Relaxed structures from a DFT study of Te on As's site at the Ga core of the 30° Shockley partial in GaAs (F-43m)

They can include metastable forms and reference structures, such as a clean host or a free molecule. Learned potentials proposed many of the starting structures, and made any amorphous part.

The defect in the dipole's cell (As287Ga288Te, net moment 1 μB), relaxed in r2SCAN:
576
Lattice="21.4436 -19.6645 0.9696 20.3312 19.6645 -0.8532 0 0 16.0337" pbc="T T T"
As 12.494 9.399 -0.358
Ga 28.726 10.228 -0.287
As 17.194 6.131 -0.186
As 24.148 6.128 -0.152
Ga 19.512 6.942 -0.152
Ga 26.451 6.947 -0.203
As 19.488 9.395 -0.163
As 26.427 9.394 -0.208
Ga 14.828 10.209 -0.233
Ga 21.804 10.21 -0.157
As 14.856 12.672 -0.204
Ga 17.256 3.678 -0.122
Ga 24.206 3.679 -0.092
As 21.807 12.663 -0.12
Ga 17.188 13.485 -0.131
Ga 24.118 13.481 -0.147
As 24.139 15.934 -0.071
Ga 15.212 0.407 0.041
Ga 22.026 0.402 0.043
As 17.25 15.941 -0.044
Ga 19.581 16.777 -0.016
As 12.966 -0.462 0.111
Ga 28.858 0.499 0.092
Ga 12.989 -2.922 0.277
Ga 26.85 -2.88 0.26
As 29.29 -6.951 0.411
Ga 10.736 -6.306 0.467
Ga 31.627 -6.116 0.518
As 10.759 -3.898 0.472
As 31.662 -3.632 0.455
As 8.396 -7.006 0.598
Ga 6.106 -2.901 0.729
Ga 34.025 -2.809 0.866
As 6.142 -0.429 0.889
Ga 3.903 0.439 0.977
As 41.208 -0.424 1.106
Ga 38.929 0.415 1.163
As 4.221 2.883 1.209
As 34.163 -0.365 1.272
Ga 6.588 3.676 1.281
As 6.637 6.137 1.376
Ga 34.496 3.754 1.504
As 34.529 6.192 1.535
Ga 8.983 6.921 1.557
Ga 11.33 10.236 1.625
As 11.428 2.805 1.676
As 32.195 2.996 1.675
As 13.689 6.125 1.72
Ga 29.909 7.001 1.669
As 29.894 9.436 1.692
As 9.586 -0.627 1.773
Ga 13.743 3.667 1.793
As 27.617 6.152 1.796
Ga 16.015 6.942 1.804
As 16.001 9.4 1.785
As 22.961 9.394 1.843
Ga 18.325 10.213 1.839
Ga 25.27 10.21 1.805
As 25.267 12.658 1.838
As 18.433 2.857 1.906
As 25.372 2.86 1.915
Ga 20.739 3.674 1.919
Ga 27.66 3.705 1.871
As 20.678 6.126 1.861
Ga 22.988 6.943 1.854
As 18.341 12.669 1.876
Ga 20.661 13.488 1.895
As 30.049 -0.415 2.002
Ga 11.775 0.387 2.047
Ga 25.482 0.408 2.038
As 20.709 15.943 1.979
Ga 23.026 16.776 1.961
As 16.298 -0.42 2.091
As 23.197 -0.423 2.058
Ga 18.585 0.408 2.058
As 18.729 -16.787 2.207
Ga 21.043 -15.956 2.178
As 21.04 -3.689 2.192
Ga 16.414 -2.872 2.208
Ga 23.348 -2.874 2.199
As 21.107 -13.502 2.252
Ga 16.503 -12.666 2.31
Ga 23.428 -12.686 2.266
As 16.504 -10.219 2.334
As 23.449 -10.23 2.292
Ga 18.813 -9.406 2.291
Ga 25.773 -9.421 2.339
As 18.79 -6.955 2.274
As 25.763 -6.963 2.312
Ga 14.163 -6.162 2.343
Ga 21.099 -6.141 2.259
As 14.126 -3.712 2.292
As 28.041 -3.691 2.302
Ga 30.355 -2.842 2.349
Ga 28.088 -6.152 2.387
Ga 9.566 -3.015 2.408
Ga 32.182 0.662 2.381
As 30.449 -10.266 2.487
Ga 11.883 -9.447 2.459
As 11.873 -7.012 2.484
As 32.799 -6.953 2.553
Ga 7.24 -6.195 2.619
As 7.256 -3.754 2.678
Ga 35.139 -6.158 2.76
As 35.196 -3.698 2.85
Ga 7.5 0.4 2.779
Ga 37.553 -2.89 2.941
As 2.818 -0.424 2.977
Ga 0.542 0.421 3.035
As 37.789 -0.436 3.149
Ga 35.511 0.368 3.242
As 7.804 2.821 3.272
As 35.619 2.856 3.456
Ga 10.179 3.585 3.61
As 10.165 6.071 3.59
Ga 33.381 6.998 3.559
Ga 31.08 3.856 3.686
As 31.051 6.268 3.676
Ga 12.494 6.924 3.7
As 12.498 9.399 3.654
Ga 28.737 10.234 3.717
As 14.933 2.852 3.839
As 28.838 2.869 3.846
As 17.191 6.127 3.824
Ga 26.456 6.964 3.805
As 19.491 9.396 3.844
As 26.431 9.41 3.8
Ga 14.828 10.216 3.777
As 14.851 12.68 3.808
As 21.909 2.856 3.935
Ga 17.25 3.672 3.89
Ga 24.207 3.679 3.912
As 24.155 6.131 3.856
Ga 19.509 6.942 3.857
Ga 21.807 10.215 3.852
As 21.819 12.67 3.886
Ga 17.183 13.487 3.884
Ga 24.133 13.493 3.86
As 24.182 15.948 3.931
Ga 28.903 0.389 4.01
As 17.24 15.943 3.976
Ga 19.57 16.776 3.999
As 12.79 -0.441 4.133
As 19.755 -0.417 4.067
As 26.622 -0.421 4.066
Ga 15.088 0.405 4.061
Ga 22.042 0.406 4.052
As 22.185 -16.783 4.173
Ga 17.582 -15.961 4.229
Ga 24.518 -15.956 4.19
As 17.574 -3.69 4.216
As 24.525 -3.694 4.226
Ga 19.872 -2.869 4.186
As 17.642 -13.503 4.297
As 24.586 -13.5 4.271
Ga 19.953 -12.683 4.265
Ga 26.921 -12.694 4.34
As 19.967 -10.227 4.293
Ga 15.351 -9.407 4.349
Ga 22.283 -9.413 4.293
As 15.327 -6.961 4.339
As 22.265 -6.958 4.273
Ga 17.63 -6.14 4.278
Ga 24.583 -6.149 4.301
Ga 12.947 -2.891 4.281
Ga 26.837 -2.867 4.267
As 13.05 -10.235 4.439
As 26.951 -10.229 4.356
As 29.298 -6.941 4.416
As 31.659 -3.588 4.414
Ga 29.285 -9.418 4.465
Ga 10.689 -6.155 4.473
Ga 31.627 -6.076 4.509
As 10.656 -3.695 4.477
As 8.391 -6.988 4.606
Ga 6.171 -2.894 4.731
As 6.383 -0.433 4.83
Ga 34.044 -2.845 4.855
Ga 4.076 0.413 4.936
Ga 32.26 0.654 4.866
As 41.159 -0.424 5.134
Ga 38.875 0.416 5.201
As 4.251 2.87 5.206
As 34.381 -0.431 5.27
Ga 6.607 3.662 5.277
As 6.65 6.129 5.371
Ga 34.515 3.76 5.477
As 34.538 6.197 5.54
As 32.23 2.982 5.629
Ga 8.991 6.919 5.561
Ga 11.328 10.248 5.628
As 11.4 2.798 5.693
As 13.684 6.115 5.732
Ga 29.899 7.022 5.703
As 29.89 9.454 5.713
Ga 13.726 3.652 5.809
Ga 27.66 3.698 5.826
As 27.614 6.151 5.798
Ga 16.01 6.938 5.812
As 16.001 9.397 5.791
Ga 18.327 10.21 5.846
Ga 25.268 10.213 5.815
As 18.432 2.858 5.915
As 25.369 2.861 5.92
Ga 20.739 3.675 5.927
As 20.678 6.127 5.868
Ga 22.987 6.943 5.858
As 22.96 9.393 5.852
As 18.347 12.666 5.88
As 25.263 12.659 5.852
Ga 20.668 13.49 5.899
As 30.249 -0.35 5.957
Ga 18.577 0.408 6.045
As 20.725 15.944 5.978
Ga 23.045 16.783 5.958
As 16.29 -0.418 6.064
As 23.187 -0.421 6.078
Ga 11.599 0.372 6.127
Ga 25.472 0.409 6.051
As 18.721 -16.786 6.217
Ga 21.039 -15.956 6.189
As 21.035 -3.687 6.206
Ga 16.401 -2.869 6.206
Ga 23.342 -2.872 6.208
As 21.106 -13.5 6.261
Ga 16.509 -12.661 6.316
Ga 23.427 -12.68 6.275
As 16.506 -10.214 6.345
As 23.452 -10.223 6.3
Ga 18.814 -9.402 6.301
Ga 25.779 -9.413 6.348
As 18.787 -6.951 6.287
As 25.775 -6.951 6.318
Ga 14.157 -6.15 6.342
Ga 21.097 -6.139 6.271
As 14.11 -3.7 6.284
As 28.073 -3.662 6.295
Ga 30.396 -2.787 6.329
Ga 11.878 -9.429 6.444
As 11.863 -6.992 6.444
Ga 28.102 -6.127 6.39
As 30.452 -10.266 6.493
As 32.791 -6.936 6.551
Ga 7.235 -6.192 6.637
Ga 9.535 -2.966 6.565
As 7.24 -3.757 6.718
Ga 35.133 -6.152 6.777
As 35.18 -3.692 6.876
As 2.881 -0.417 6.925
Ga 7.409 0.405 6.936
Ga 37.533 -2.879 6.958
As 9.578 -0.602 7.036
Ga 0.596 0.419 6.997
As 37.717 -0.42 7.198
Ga 35.432 0.449 7.315
As 7.768 2.837 7.298
As 35.608 2.904 7.469
Ga 10.155 3.581 7.625
As 10.159 6.069 7.603
Ga 33.377 7.004 7.561
Ga 31.078 3.755 7.65
As 31.069 6.199 7.668
Ga 12.488 6.924 7.706
As 12.497 9.4 7.656
Ga 28.724 10.244 7.729
As 14.939 2.845 7.848
As 28.811 2.899 7.834
As 17.192 6.131 7.832
Ga 26.45 6.956 7.806
As 26.426 9.403 7.807
Ga 14.83 10.211 7.784
As 14.858 12.674 7.811
Ga 28.989 0.457 7.896
As 21.907 2.855 7.944
Ga 17.247 3.677 7.897
Ga 24.207 3.679 7.916
As 24.148 6.13 7.864
Ga 19.51 6.943 7.866
As 19.489 9.397 7.854
Ga 21.805 10.214 7.861
As 21.812 12.668 7.897
Ga 17.191 13.486 7.885
Ga 24.124 13.491 7.871
As 24.159 15.943 7.946
As 26.697 -0.407 8.034
As 17.256 15.941 7.971
Ga 19.589 16.777 7.999
As 12.897 -0.435 8.114
As 19.72 -0.415 8.079
Ga 15.156 0.397 8.066
Ga 22.015 0.403 8.06
As 22.199 -16.784 8.173
Ga 17.588 -15.954 8.241
Ga 24.532 -15.961 8.188
As 17.556 -3.683 8.225
As 24.538 -3.685 8.228
Ga 19.859 -2.866 8.194
As 17.644 -13.498 8.306
As 24.593 -13.503 8.271
Ga 19.956 -12.68 8.274
Ga 26.929 -12.703 8.339
As 19.972 -10.225 8.3
Ga 22.288 -9.41 8.3
As 15.312 -6.953 8.347
As 22.273 -6.954 8.279
Ga 17.617 -6.135 8.287
Ga 24.592 -6.142 8.304
Ga 12.951 -2.889 8.292
Ga 26.853 -2.856 8.252
As 13.032 -10.216 8.443
As 26.954 -10.236 8.361
Ga 15.34 -9.403 8.357
As 29.296 -6.941 8.421
As 31.645 -3.588 8.421
Ga 29.286 -9.419 8.469
Ga 10.727 -6.25 8.489
Ga 31.623 -6.076 8.516
As 10.718 -3.845 8.494
As 8.396 -6.991 8.617
Ga 6.128 -2.872 8.749
Ga 34.005 -2.817 8.873
As 6.213 -0.408 8.918
Ga 3.959 0.424 8.984
As 41.231 -0.424 9.115
Ga 38.95 0.415 9.169
As 4.228 2.876 9.224
As 34.195 -0.372 9.278
Ga 6.591 3.671 9.293
As 6.641 6.134 9.389
Ga 34.505 3.758 9.507
As 34.533 6.196 9.545
Ga 8.986 6.918 9.57
Ga 11.33 10.239 9.634
As 11.415 2.794 9.699
As 32.194 3.025 9.66
As 13.685 6.122 9.737
Ga 29.907 7.014 9.679
As 29.892 9.448 9.707
Ga 13.726 3.66 9.809
Ga 27.661 3.712 9.844
As 27.617 6.159 9.801
Ga 16.011 6.94 9.821
As 16 9.399 9.802
Ga 25.269 10.21 9.823
As 30.066 -0.412 9.939
As 18.426 2.856 9.923
As 25.376 2.863 9.924
Ga 20.734 3.673 9.934
As 20.676 6.125 9.878
Ga 22.986 6.942 9.868
As 22.96 9.393 9.861
Ga 18.325 10.213 9.855
As 18.342 12.669 9.893
As 25.265 12.657 9.857
Ga 20.663 13.49 9.911
As 9.513 -0.61 9.951
Ga 25.501 0.411 10.015
As 20.715 15.945 9.996
Ga 23.035 16.78 9.976
As 16.265 -0.416 10.116
As 23.21 -0.42 10.062
Ga 11.695 0.364 10.094
Ga 18.56 0.407 10.078
As 18.736 -16.786 10.22
Ga 21.051 -15.957 10.191
As 21.043 -3.685 10.206
Ga 16.395 -2.866 10.227
Ga 23.352 -2.871 10.209
As 21.112 -13.502 10.266
Ga 16.506 -12.662 10.323
Ga 23.433 -12.687 10.279
As 16.506 -10.215 10.347
As 23.453 -10.229 10.307
Ga 18.815 -9.402 10.305
As 18.791 -6.951 10.287
As 25.769 -6.96 10.325
Ga 21.101 -6.138 10.273
As 14.102 -3.694 10.306
As 28.049 -3.685 10.299
Ga 30.364 -2.837 10.344
Ga 32.194 0.675 10.275
Ga 25.778 -9.42 10.352
Ga 14.152 -6.144 10.361
Ga 28.094 -6.147 10.397
As 30.451 -10.266 10.501
Ga 11.878 -9.426 10.475
As 11.86 -6.988 10.504
As 32.799 -6.947 10.55
Ga 9.547 -2.96 10.476
Ga 7.236 -6.189 10.639
As 7.252 -3.754 10.705
Ga 35.139 -6.157 10.774
As 35.194 -3.696 10.857
Ga 7.528 0.395 10.908
Ga 37.555 -2.892 10.953
As 2.843 -0.421 10.989
Ga 0.561 0.419 11.049
As 37.814 -0.439 11.156
Ga 35.543 0.368 11.243
As 7.782 2.834 11.304
As 35.622 2.859 11.465
Ga 10.157 3.579 11.62
As 10.162 6.068 11.611
Ga 33.387 7.003 11.568
Ga 31.1 3.873 11.683
As 31.054 6.28 11.686
Ga 12.489 6.922 11.714
As 12.495 9.399 11.667
Ga 28.737 10.23 11.736
Ga 28.84 0.479 11.835
As 28.837 2.925 11.846
As 17.186 6.123 11.841
Ga 26.458 6.958 11.817
As 26.431 9.405 11.816
Ga 14.826 10.215 11.793
As 14.848 12.68 11.824
As 14.923 2.845 11.856
As 21.91 2.855 11.948
Ga 17.242 3.668 11.908
Ga 24.207 3.68 11.919
As 24.155 6.131 11.87
Ga 19.506 6.939 11.874
As 19.488 9.393 11.862
Ga 21.804 10.212 11.869
As 21.816 12.667 11.904
Ga 17.182 13.487 11.9
Ga 24.129 13.49 11.877
As 17.237 15.944 11.992
As 24.175 15.946 11.955
Ga 19.568 16.777 12.013
As 19.76 -0.418 12.073
As 26.616 -0.422 12.068
Ga 15.059 0.398 12.102
Ga 22.049 0.406 12.055
As 22.188 -16.784 12.19
Ga 17.588 -15.96 12.241
Ga 24.521 -15.958 12.202
As 17.575 -3.689 12.226
As 24.534 -3.691 12.24
Ga 19.873 -2.869 12.198
As 12.748 -0.439 12.195
As 17.645 -13.502 12.31
As 24.587 -13.501 12.286
Ga 19.957 -12.683 12.278
As 19.969 -10.226 12.306
Ga 22.286 -9.412 12.306
As 15.328 -6.959 12.348
As 22.268 -6.956 12.287
Ga 17.631 -6.139 12.292
Ga 24.588 -6.149 12.313
Ga 12.937 -2.885 12.312
Ga 26.852 -2.873 12.264
Ga 26.922 -12.695 12.351
As 13.052 -10.231 12.447
As 26.951 -10.231 12.371
Ga 15.353 -9.404 12.362
As 29.298 -6.944 12.429
As 31.671 -3.61 12.415
Ga 29.286 -9.422 12.478
Ga 10.683 -6.152 12.512
Ga 31.636 -6.101 12.517
As 10.646 -3.692 12.529
As 8.389 -6.993 12.624
Ga 32.425 0.753 12.724
Ga 6.162 -2.902 12.751
Ga 34.051 -2.856 12.87
As 6.347 -0.438 12.9
Ga 4.051 0.416 12.984
As 41.16 -0.423 13.145
Ga 38.876 0.417 13.218
As 4.242 2.875 13.228
As 34.429 -0.443 13.281
Ga 6.594 3.68 13.292
As 6.643 6.14 13.394
Ga 34.532 3.774 13.491
As 32.24 3.008 13.639
As 34.544 6.206 13.552
Ga 8.987 6.921 13.575
Ga 11.329 10.241 13.644
As 11.379 2.779 13.721
As 13.675 6.106 13.749
Ga 29.904 7.009 13.723
As 29.892 9.442 13.731
Ga 13.716 3.639 13.824
Ga 27.647 3.697 13.85
As 27.615 6.148 13.817
Ga 16.004 6.931 13.829
As 15.996 9.391 13.807
Ga 25.268 10.204 13.832
As 18.436 2.856 13.928
As 25.361 2.865 13.935
Ga 20.742 3.674 13.942
As 20.678 6.125 13.884
Ga 22.988 6.94 13.875
As 22.959 9.39 13.868
Ga 18.322 10.206 13.863
As 18.342 12.662 13.897
As 25.259 12.65 13.869
Ga 20.662 13.486 13.916
Te 30.269 -0.351 14.005
As 20.714 15.942 13.996
Ga 23.03 16.78 13.975
As 16.312 -0.425 14.073
As 23.189 -0.424 14.085
Ga 18.595 0.407 14.056
Ga 25.467 0.42 14.056
As 18.718 -16.785 14.234
Ga 21.037 -15.957 14.203
As 21.04 -3.688 14.218
Ga 16.413 -2.876 14.223
Ga 23.348 -2.874 14.221
As 21.104 -13.501 14.277
Ga 16.516 -12.658 14.329
Ga 23.425 -12.683 14.289
As 23.449 -10.227 14.316
Ga 18.818 -9.402 14.316
As 18.791 -6.952 14.299
As 25.767 -6.961 14.335
Ga 21.101 -6.14 14.285
As 14.124 -3.714 14.293
As 28.052 -3.689 14.319
Ga 11.619 0.369 14.254
As 16.509 -10.212 14.358
Ga 25.775 -9.422 14.363
Ga 14.166 -6.163 14.358
Ga 28.094 -6.157 14.408
Ga 30.42 -3.015 14.399
As 30.45 -10.266 14.51
Ga 11.883 -9.449 14.459
As 11.874 -7.016 14.458
As 32.792 -6.945 14.57
Ga 9.529 -3.013 14.635
Ga 7.232 -6.21 14.653
As 7.228 -3.774 14.739
Ga 35.132 -6.156 14.795
As 35.18 -3.693 14.896
Ga 37.533 -2.877 14.976
As 2.846 -0.418 14.955
Ga 0.568 0.421 15.022
Ga 7.339 0.424 14.99
As 37.709 -0.416 15.217
As 9.513 -0.62 15.261
As 7.755 2.847 15.316
Ga 35.423 0.456 15.355
As 35.602 2.911 15.492
Ga 10.149 3.591 15.644
As 10.154 6.075 15.621
Ga 33.378 6.989 15.58
Ga 31.09 3.726 15.699
As 31.071 6.176 15.688
Ga 12.487 6.923 15.724
As 14.947 2.847 15.862
As 28.799 2.917 15.871
As 21.909 2.853 15.96
As 19.734 -0.418 16.091
As 26.629 -0.431 16.067
As 22.189 -16.783 16.193
Ga 24.521 -15.957 16.205
As 17.568 -3.691 16.239
As 24.532 -3.693 16.247
Ga 19.868 -2.869 16.209
Ga 17.586 -15.954 16.261
As 17.642 -13.498 16.324
As 24.586 -13.501 16.291
Ga 19.954 -12.682 16.291
As 19.97 -10.226 16.317
Ga 22.286 -9.413 16.318
As 22.269 -6.957 16.297
Ga 17.624 -6.143 16.303
Ga 24.587 -6.149 16.325
Ga 26.921 -12.701 16.36
As 26.948 -10.236 16.381
Ga 15.343 -9.414 16.373
As 15.32 -6.965 16.362
As 13.035 -10.232 16.459
Ga 29.282 -9.427 16.489
